Relaxed structures: Cmcm CrB(010) on P-4m2 AlInAs2(001) [zincblende (100)]

4 cells of CrB(010) on 2 of AlInAs2(001), with [100] along [110]; the film is strained by +1.0% and +0.8% in the plane and −0.2% along its normal. The learned potential PET-MAD placed the film on the substrate, for up to three pairs of terminations. DFT then relaxed up to 6 Å on each side of the interface, with the rest of the substrate held and the rest of the film rigid, and the same atoms of each slab alone.

The strained slab of Cmcm CrB(010) alone (24 B and 24 Cr atoms), relaxed in r2SCAN+rVV10:
48
Lattice="4.1398 4.1398 0 -4.1398 4.1398 0 0 0 23.04" pbc="T T F"
Cr 0.01 2.34 6.655
Cr -2.059 4.409 6.655
Cr 2.08 4.409 6.655
Cr 0.01 6.479 6.655
B 0.01 0.27 7.053
B -2.059 2.339 7.053
B 2.08 2.339 7.053
B 0.011 4.409 7.053
B -1.024 1.304 8.131
B -3.094 3.374 8.131
B 1.046 3.374 8.131
B -1.024 5.444 8.131
Cr 1.046 1.304 8.789
Cr -1.024 3.374 8.789
Cr 3.115 3.374 8.789
Cr 1.046 5.444 8.789
Cr -1.024 1.305 10.395
Cr -3.094 3.374 10.395
Cr 1.045 3.374 10.395
Cr -1.024 5.444 10.395
B 1.045 1.304 11.014
B -1.024 3.374 11.014
B 3.115 3.374 11.014
B 1.045 5.444 11.014
B 0.01 2.34 12.029
B -2.06 4.41 12.029
B 2.08 4.41 12.029
B 0.01 6.48 12.029
Cr 0.011 0.271 12.645
Cr -2.059 2.341 12.645
Cr 2.08 2.341 12.645
Cr 0.011 4.411 12.645
Cr 0.012 2.34 14.249
Cr -2.058 4.409 14.249
Cr 2.082 4.409 14.249
Cr 0.012 6.479 14.249
B 0.01 0.269 14.886
B -2.06 2.338 14.886
B 2.08 2.338 14.886
B 0.01 4.408 14.886
B -1.026 1.304 15.969
B -3.096 3.373 15.969
B 1.044 3.373 15.969
B -1.026 5.443 15.969
Cr 1.044 1.305 16.393
Cr -1.026 3.375 16.393
Cr 3.114 3.375 16.393
Cr 1.044 5.444 16.393

The interface (8 Al, 16 As, 24 B, 24 Cr and 8 In atoms), relaxed in r2SCAN+rVV10:
80
Lattice="4.1398 4.1398 0 -4.1398 4.1398 0 0 0 48" pbc="T T F"
In -0.003 0.006 7.312
As 0 2.473 7.511
As 0.002 5.818 7.512
Al -2.069 6.206 8.939
Al 2.068 6.207 8.941
As -2.086 4.137 10.314
As 2.087 4.136 10.313
In 0 0 11.911
In 0 4.14 11.911
As 0 2.07 13.512
As 0 6.21 13.512
Al -2.07 2.07 14.86
Al 2.07 2.07 14.86
As -2.07 4.14 16.208
As 2.07 4.14 16.208
In 0 0 17.809
In 0 4.14 17.809
As 0 2.07 19.41
As 0 6.21 19.41
Al -2.07 2.07 20.758
Al 2.07 2.07 20.758
As -2.07 4.14 22.106
As 2.07 4.14 22.106
In 0 0 23.707
In 0 4.14 23.707
As 0.001 2.087 25.318
As 0.003 6.192 25.298
Al -2.019 6.218 26.705
Al 2.026 6.218 26.71
As -2.467 4.185 28.084
As 2.521 4.193 28.089
In 0.029 3.33 28.459
B -0.055 0.143 30.478
B -2.126 2.199 30.473
B 2.013 2.194 30.475
B -0.057 4.317 30.598
Cr -2.156 4.269 30.685
Cr 2.042 4.272 30.679
Cr -0.055 2.215 30.914
Cr -0.059 6.35 30.916
Cr -0.059 0.137 32.576
Cr -2.134 2.212 32.578
Cr 2.019 2.211 32.575
Cr -0.058 4.283 32.603
B -0.058 2.211 33.148
B -2.13 4.279 33.141
B 2.015 4.28 33.141
B -0.058 6.351 33.162
B 0.981 1.174 34.173
B -1.098 3.245 34.18
B 3.042 3.249 34.18
B 0.984 5.313 34.185
Cr -1.089 1.173 34.808
Cr -3.163 3.248 34.811
Cr 0.979 3.243 34.811
Cr -1.096 5.315 34.814
Cr 0.978 1.176 36.426
Cr -1.092 3.245 36.426
Cr 3.048 3.245 36.426
Cr 0.978 5.315 36.426
B -1.093 1.175 37.038
B -3.163 3.245 37.038
B 0.977 3.245 37.038
B -1.093 5.315 37.038
B -0.059 0.14 38.096
B -2.129 2.21 38.096
B 2.011 2.21 38.096
B -0.059 4.28 38.096
Cr -0.058 2.209 38.639
Cr -2.128 4.279 38.639
Cr 2.012 4.279 38.639
Cr -0.058 6.349 38.639
Cr -0.057 0.142 40.368
Cr -2.126 2.212 40.368
Cr 2.013 2.212 40.368
Cr -0.056 4.282 40.368
B -0.057 2.211 40.71
B -2.127 4.281 40.71
B 2.013 4.281 40.71
B -0.057 6.351 40.71

The strained slab of Cmcm CrB(010) alone (24 B and 24 Cr atoms), relaxed in r2SCAN+rVV10:
48
Lattice="4.1398 4.1398 0 -4.1398 4.1398 0 0 0 24" pbc="T T F"
B -0.055 0.136 6.86
B -2.125 2.205 6.86
B 2.015 2.205 6.86
B -0.055 4.275 6.86
Cr -0.055 2.205 7.269
Cr -2.125 4.276 7.269
Cr 2.015 4.275 7.269
Cr -0.055 6.345 7.269
Cr -0.055 0.135 8.956
Cr -2.125 2.205 8.956
Cr 2.015 2.205 8.956
Cr -0.055 4.275 8.956
B -0.055 2.205 9.543
B -2.125 4.275 9.543
B 2.015 4.275 9.543
B -0.055 6.345 9.543
B 0.98 1.17 10.569
B -1.09 3.24 10.569
B 3.05 3.24 10.569
B 0.98 5.31 10.569
Cr -1.09 1.17 11.188
Cr -3.16 3.24 11.188
Cr 0.98 3.24 11.188
Cr -1.09 5.31 11.188
Cr 0.98 1.17 12.809
Cr -1.09 3.24 12.809
Cr 3.05 3.24 12.809
Cr 0.98 5.31 12.809
B -1.091 1.17 13.42
B -3.161 3.24 13.42
B 0.979 3.24 13.42
B -1.091 5.31 13.42
B -0.056 0.135 14.479
B -2.126 2.205 14.479
B 2.014 2.205 14.479
B -0.056 4.274 14.479
Cr -0.056 2.204 15.022
Cr -2.126 4.274 15.022
Cr 2.014 4.274 15.022
Cr -0.056 6.344 15.022
Cr -0.054 0.137 16.75
Cr -2.124 2.207 16.75
Cr 2.016 2.207 16.75
Cr -0.054 4.277 16.75
B -0.055 2.206 17.092
B -2.124 4.276 17.092
B 2.015 4.276 17.092
B -0.054 6.346 17.092
